Relaxed surfaces of GaCrO3 (R32)

Miller indices refer to the conventional cell with roughly a = 5.0 Å, c = 13.5 Å. A slab's termination, or an adsorbate's site, needn't be the most stable one. Unless it was free, the lattice is the bulk crystal's, which may come from another functional.

A (0001) slab (12 Cr, 12 Ga and 36 O atoms), relaxed in r2SCAN+U with the first 20 atoms held:
60
Lattice="4.9931 0 0 0 8.6466 0 0 0 27.275" pbc="T T F"
Ga 0 2.881 11.633
Ga 2.496 7.205 11.633
O 4.229 1.322 12.494
O 1.733 2.999 12.494
O 4.026 4.322 12.494
O 1.733 5.645 12.494
O 4.229 7.322 12.494
O 1.529 8.645 12.494
Ga 2.496 1.439 13.355
Ga 0 5.763 13.355
Cr 2.496 4.322 13.839
Cr 0 8.645 13.839
O 3.253 0.128 14.74
O 0.982 1.439 14.74
O 3.253 2.75 14.741
O 0.757 4.452 14.74
O 3.479 5.763 14.74
O 0.757 7.074 14.741
Cr 0 2.88 15.642
Cr 2.496 7.204 15.642
Ga 2.498 4.322 7.949
Ga 0.001 8.645 7.949
O 1.773 0.058 7.994
O 4.057 1.503 7.994
O 1.663 2.759 7.995
O 4.27 4.381 7.994
O 1.56 5.827 7.994
O 4.159 7.082 7.995
Ga 0.001 2.881 8.889
Ga 2.497 7.204 8.889
Cr 2.497 1.44 9.215
Cr 0.001 5.763 9.215
O 0.763 1.543 10.234
O 3.451 2.889 10.234
O 0.777 4.211 10.235
O 3.26 5.866 10.235
O 0.955 7.213 10.234
O 3.274 8.534 10.235
Cr 2.497 4.322 11.166
Cr 0 8.645 11.166
Ga 2.496 1.439 16.121
Ga 0 5.762 16.121
O 4.234 1.529 16.99
O 1.551 2.897 16.992
O 4.201 4.214 16.991
O 1.738 5.852 16.99
O 4.048 7.22 16.992
O 1.705 8.537 16.991
Ga 2.495 4.321 18.005
Ga 4.991 8.644 18.005
Cr 4.991 2.879 18.255
Cr 2.495 7.202 18.255
O 0.751 1.387 19.236
O 3.323 2.973 19.234
O 0.914 4.287 19.226
O 3.248 5.71 19.236
O 0.826 7.296 19.234
O 3.411 8.61 19.226
Cr 2.493 1.44 19.691
Cr 4.989 5.763 19.691

A (01-12) slab (8 Cr, 8 Ga and 24 O atoms), relaxed in r2SCAN+U:
40
Lattice="4.9931 0 0 0 5.3375 0 0 0 27.4258" pbc="T T F"
O 0.745 1.302 7.211
O 1.674 3.961 7.183
Cr 2.369 2.194 7.584
Ga 0.115 4.867 7.632
O 3.465 0.629 8.168
O 4.004 3.339 8.159
Cr 2.5 4.442 8.942
Ga 4.951 1.842 8.951
O 1.738 2.599 9.373
O 0.775 5.272 9.424
O 4.236 1.715 10.752
O 3.272 4.369 10.782
Ga 2.516 2.506 11.157
Cr 0.008 5.206 11.185
O 1.543 1.007 11.902
O 0.998 3.666 11.894
Cr 0.015 2.134 12.617
Ga 2.51 4.838 12.635
O 4.234 0.296 13.016
O 3.27 2.966 13.001
O 0.774 2.047 14.425
O 1.738 4.717 14.41
Ga 0.013 0.175 14.791
Cr 2.511 2.879 14.809
O 3.495 1.347 15.532
O 4.04 4.006 15.524
Cr 2.505 5.144 16.241
Ga 0.02 2.506 16.269
O 0.776 0.644 16.643
O 1.739 3.298 16.674
O 3.271 5.078 18.002
O 4.235 2.414 18.053
Cr 0.004 0.57 18.483
Ga 2.455 3.171 18.474
O 1.507 1.674 19.266
O 0.968 4.383 19.258
Ga 2.611 0.146 19.794
Cr 4.866 2.819 19.842
O 4.171 1.052 20.243
O 3.241 3.71 20.214

A (11-20) slab (12 Cr, 12 Ga and 36 O atoms), relaxed in r2SCAN+U with the first 26 atoms held:
60
Lattice="5.3375 0 0 0.6697 7.2784 0 0 0 28.7129" pbc="T T F"
O 4.63 1.103 11.361
O 1.378 6.175 11.361
O 3.004 3.639 11.587
O 0.335 3.639 12.133
O 1.954 1.114 12.337
O 4.053 6.164 12.337
Cr 3.801 0.726 13.101
Ga 1.837 2.891 13.1
Ga 4.17 4.387 13.1
Cr 2.207 6.552 13.101
O 3.712 2.536 13.858
O 2.296 4.743 13.858
O 0 0 14.083
O 2.669 0 14.63
O 1.049 2.525 14.833
O 4.958 4.753 14.833
Ga 1.166 0.748 15.597
Cr 4.54 2.913 15.597
Cr 1.467 4.365 15.597
Ga 4.841 6.53 15.597
O 4.63 1.103 16.354
O 1.378 6.175 16.354
O 3.004 3.639 16.58
O 0.335 3.639 17.126
O 1.954 1.114 17.33
O 4.053 6.164 17.33
O 0.335 3.639 7.143
O 2.005 1.121 7.41
O 4.002 6.158 7.41
Ga 1.648 2.838 8.097
Ga 4.36 4.44 8.097
Cr 3.72 0.71 8.158
Cr 2.287 6.568 8.158
O 3.683 2.561 8.798
O 2.325 4.718 8.799
O 0 0 9.091
O 2.669 0 9.65
O 1.032 2.523 9.885
O 4.975 4.756 9.886
Ga 1.136 0.758 10.62
Cr 4.519 2.921 10.584
Cr 1.488 4.358 10.584
Ga 4.871 6.521 10.62
Cr 3.788 0.737 18.071
Ga 1.816 2.888 18.126
Ga 4.191 4.39 18.126
Cr 2.219 6.541 18.071
O 3.739 2.548 18.828
O 2.268 4.731 18.828
O 0 0 18.96
O 2.669 0 19.654
O 1.071 2.517 19.894
O 4.937 4.761 19.894
Ga 1.067 0.696 20.513
Ga 4.941 6.583 20.513
Cr 4.401 2.873 20.605
Cr 1.606 4.405 20.605
O 4.649 1.085 21.273
O 1.359 6.194 21.273
O 3.003 3.639 21.482

A (10-14) slab (16 Cr, 16 Ga and 48 O atoms), relaxed in r2SCAN+U:
80
Lattice="7.3092 0 0 0 9.9863 0 0 0 24.91" pbc="T T F"
O 3.528 3.526 7.175
O 0.032 1.274 7.293
O 1.411 8.862 7.782
O 4.51 0.69 7.909
O 0.838 4.344 7.913
O 4.826 5.81 7.945
Cr 2.808 4.867 8.14
Ga 6.264 0.165 8.233
Cr 2.692 0.024 8.284
Ga 6.404 4.928 8.403
Ga 4.204 2.466 8.463
Cr 0.52 2.462 8.633
Cr 0.731 7.545 8.792
O 6.097 8.311 8.804
O 5.947 3.194 8.944
Ga 4.362 7.352 8.863
O 2.341 1.762 8.985
O 2.467 6.722 8.966
O 3.467 8.965 9.742
O 7.034 0.974 9.846
O 3.371 4.082 9.818
O 7.073 6.016 9.827
O 4.417 1.756 10.596
O 0.768 3.29 10.616
O 0.842 8.28 10.59
O 4.496 6.766 10.691
Ga 2.558 2.542 10.813
Cr 6.205 2.51 10.836
Ga 2.593 7.506 10.944
Cr 6.295 7.532 10.876
Cr 4.006 0.039 11.366
Ga 0.365 0.063 11.383
Ga 0.38 4.99 11.367
Cr 3.975 5.003 11.419
O 2.131 0.78 11.607
O 5.806 9.263 11.633
O 5.77 4.261 11.657
O 2.123 5.793 11.667
O 3.138 3.492 12.448
O 6.85 6.553 12.436
O 6.79 1.559 12.474
O 3.193 8.485 12.462
O 4.207 0.8 13.243
O 0.524 4.27 13.277
O 4.2 5.773 13.303
O 0.561 9.254 13.253
Cr 2.356 0.01 13.49
Cr 2.325 5.032 13.543
Ga 5.966 5.056 13.527
Ga 5.95 9.983 13.543
Cr 0.035 2.539 14.034
Ga 3.738 2.512 13.966
Cr 0.125 7.503 14.074
Ga 3.773 7.535 14.097
O 1.834 1.772 14.219
O 5.489 3.287 14.32
O 1.913 6.75 14.314
O 5.563 8.283 14.295
O 6.566 1.023 15.083
O 6.606 5.967 15.064
O 2.959 9.075 15.092
O 2.864 3.972 15.167
O 3.863 1.729 15.944
O 3.99 6.755 15.925
Ga 1.969 2.359 16.047
O 0.383 8.188 15.966
Cr 5.6 2.552 16.118
O 0.234 3.318 16.106
Cr 5.811 7.455 16.276
Ga 2.126 7.46 16.446
Ga 7.236 9.921 16.507
Cr 3.638 5.018 16.626
Ga 0.066 5.158 16.677
Cr 3.522 9.86 16.77
O 1.504 0.817 16.966
O 1.821 5.683 17.001
O 5.492 9.338 16.997
O 4.92 3.869 17.128
O 6.299 6.268 17.617
O 2.803 8.519 17.735
